Relaxed structures: Im-3m K(100) on Fd-3m Ge(110)

5 cells of K(100) on 6 of Ge(110), with [012] along [001]; the film is strained by +1.2% and −4.6% in the plane and +3.5% along its normal. The learned potential PET-MAD placed the film on the substrate, for up to three pairs of terminations. DFT then relaxed up to 6 Å on each side of the interface, with the rest of the substrate held and the rest of the film rigid, and the same atoms of each slab alone.

The interface (Ge132H12K25), relaxed in r2SCAN+rVV10:
169
Lattice="0 11.316 0 -12.0024 0 0 0 0 48" pbc="T T F"
H -11.991 1.942 7.35
H -7.991 1.942 7.35
H -3.99 1.942 7.35
H -10.001 5.136 7.346
H -6 5.136 7.346
H -1.999 5.136 7.346
H -11.991 7.6 7.35
H -7.991 7.6 7.35
H -3.99 7.6 7.35
H -10.001 10.794 7.346
H -6 10.794 7.346
H -1.999 10.794 7.346
Ge -11.999 2.852 8.592
Ge -7.998 2.852 8.592
Ge -3.997 2.852 8.592
Ge -9.998 4.229 8.591
Ge -5.997 4.229 8.591
Ge -1.997 4.229 8.591
Ge -11.999 8.509 8.592
Ge -7.998 8.509 8.592
Ge -3.997 8.509 8.592
Ge -9.998 9.887 8.591
Ge -5.997 9.887 8.591
Ge -1.997 9.887 8.591
Ge -9.998 0.001 10.563
Ge -5.998 0.001 10.563
Ge -1.997 0.001 10.563
Ge -11.998 1.418 10.563
Ge -7.998 1.418 10.563
Ge -3.997 1.418 10.563
Ge -9.998 5.659 10.563
Ge -5.998 5.659 10.563
Ge -1.997 5.659 10.563
Ge -11.998 7.076 10.563
Ge -7.998 7.076 10.563
Ge -3.997 7.076 10.563
Ge -12.001 2.829 12.565
Ge -8 2.829 12.565
Ge -3.999 2.829 12.565
Ge -9.999 4.246 12.565
Ge -5.999 4.246 12.565
Ge -1.998 4.246 12.565
Ge -12.001 8.487 12.565
Ge -8 8.487 12.565
Ge -3.999 8.487 12.565
Ge -9.999 9.904 12.565
Ge -5.999 9.904 12.565
Ge -1.998 9.904 12.565
Ge -10.002 0 14.566
Ge -6.001 0 14.566
Ge -2 0 14.566
Ge -8.002 1.414 14.566
Ge -4.001 1.414 14.566
Ge 0 1.414 14.566
Ge -10.002 5.658 14.566
Ge -6.001 5.658 14.566
Ge -2 5.658 14.566
Ge -8.002 7.073 14.566
Ge -4.001 7.073 14.566
Ge 0 7.073 14.566
Ge -8.002 2.829 16.566
Ge -4.001 2.829 16.566
Ge 0 2.829 16.566
Ge -10.002 4.244 16.566
Ge -6.001 4.244 16.566
Ge -2 4.244 16.566
Ge -8.002 8.487 16.566
Ge -4.001 8.487 16.566
Ge 0 8.487 16.566
Ge -10.002 9.902 16.566
Ge -6.001 9.902 16.566
Ge -2 9.902 16.566
Ge -10.002 0 18.567
Ge -6.001 0 18.567
Ge -2 0 18.567
Ge -8.002 1.414 18.567
Ge -4.001 1.414 18.567
Ge 0 1.414 18.567
Ge -10.002 5.658 18.567
Ge -6.001 5.658 18.567
Ge -2 5.658 18.567
Ge -8.002 7.073 18.567
Ge -4.001 7.073 18.567
Ge 0 7.073 18.567
Ge -8.002 2.829 20.567
Ge -4.001 2.829 20.567
Ge 0 2.829 20.567
Ge -10.002 4.244 20.567
Ge -6.001 4.244 20.567
Ge -2 4.244 20.567
Ge -8.002 8.487 20.567
Ge -4.001 8.487 20.567
Ge 0 8.487 20.567
Ge -10.002 9.902 20.567
Ge -6.001 9.902 20.567
Ge -2 9.902 20.567
Ge -10.002 0 22.568
Ge -6.001 0 22.568
Ge -2 0 22.568
Ge -8.002 1.414 22.568
Ge -4.001 1.414 22.568
Ge 0 1.414 22.568
Ge -10.002 5.658 22.568
Ge -6.001 5.658 22.568
Ge -2 5.658 22.568
Ge -8.002 7.073 22.568
Ge -4.001 7.073 22.568
Ge 0 7.073 22.568
Ge -5.992 9.847 24.502
Ge -8.018 2.829 24.585
Ge -4.029 2.836 24.577
Ge -0.009 2.86 24.568
Ge -10.003 4.282 24.609
Ge -6.028 4.26 24.586
Ge -2.019 4.259 24.584
Ge -11.985 8.468 24.609
Ge -8.005 8.458 24.587
Ge -3.985 8.452 24.59
Ge -9.989 9.889 24.559
Ge -1.996 9.878 24.553
Ge -0.016 1.278 26.48
Ge -6.04 11.287 26.461
Ge -8.011 1.423 26.603
Ge -4.015 1.438 26.597
Ge -5.995 5.623 26.627
Ge -1.951 5.707 26.562
Ge -4.014 7.062 26.627
Ge -9.984 11.266 26.578
Ge -2.073 11.261 26.563
Ge -10.018 5.684 26.663
Ge -7.956 7.131 26.677
Ge 0.001 7.184 26.729
Ge -6.221 9.328 27.966
Ge -11.877 3.086 28.06
Ge -3.917 2.875 28.626
Ge -9.815 4.161 28.644
Ge -1.901 4.294 28.569
Ge -2.169 9.998 28.641
Ge -7.775 2.699 28.693
Ge -5.914 4.329 28.711
Ge -4.083 8.386 28.747
Ge -10.207 10.082 28.689
Ge -0.158 8.515 28.85
Ge -8.309 8.482 28.855
K -5.317 0.349 29.625
K -1.542 1.421 30.315
K -11.886 5.668 30.644
K -9.883 1.461 30.705
K -8.036 5.69 30.696
K -3.733 5.666 30.663
K -6.152 8.703 31.445
K -10.14 9.007 31.639
K -2.253 9.054 31.63
K -5.941 2.824 31.849
K -2.617 1.662 35.1
K -9.818 3.926 35.1
K -5.018 6.189 35.1
K -0.217 8.452 35.1
K -7.418 10.715 35.1
K -11.006 0.529 37.798
K -6.205 2.792 37.798
K -1.404 5.055 37.798
K -8.606 7.319 37.798
K -3.805 9.582 37.798
K -2.582 1.66 40.622
K -9.784 3.923 40.622
K -4.983 6.186 40.622
K -0.182 8.449 40.622
K -7.383 10.712 40.622

The strained slab of Im-3m K(100) alone (K25), relaxed in r2SCAN+rVV10:
25
Lattice="0 11.316 0 -12.0024 0 0 0 0 25.6" pbc="T T F"
K -2.65 1.637 7.28
K -9.87 3.888 7.277
K -5.043 6.163 7.286
K -0.285 8.412 7.276
K -7.461 10.677 7.28
K -11.083 0.494 10.097
K -6.283 2.765 10.094
K -1.468 5.03 10.107
K -8.697 7.288 10.092
K -3.883 9.566 10.104
K -2.694 1.635 12.802
K -9.895 3.898 12.802
K -5.094 6.161 12.802
K -0.293 8.424 12.802
K -7.495 10.687 12.802
K -11.083 0.501 15.5
K -6.282 2.764 15.5
K -1.481 5.027 15.5
K -8.682 7.291 15.5
K -3.881 9.554 15.5
K -2.659 1.632 18.324
K -9.861 3.895 18.324
K -5.059 6.158 18.324
K -0.259 8.421 18.324
K -7.46 10.685 18.324
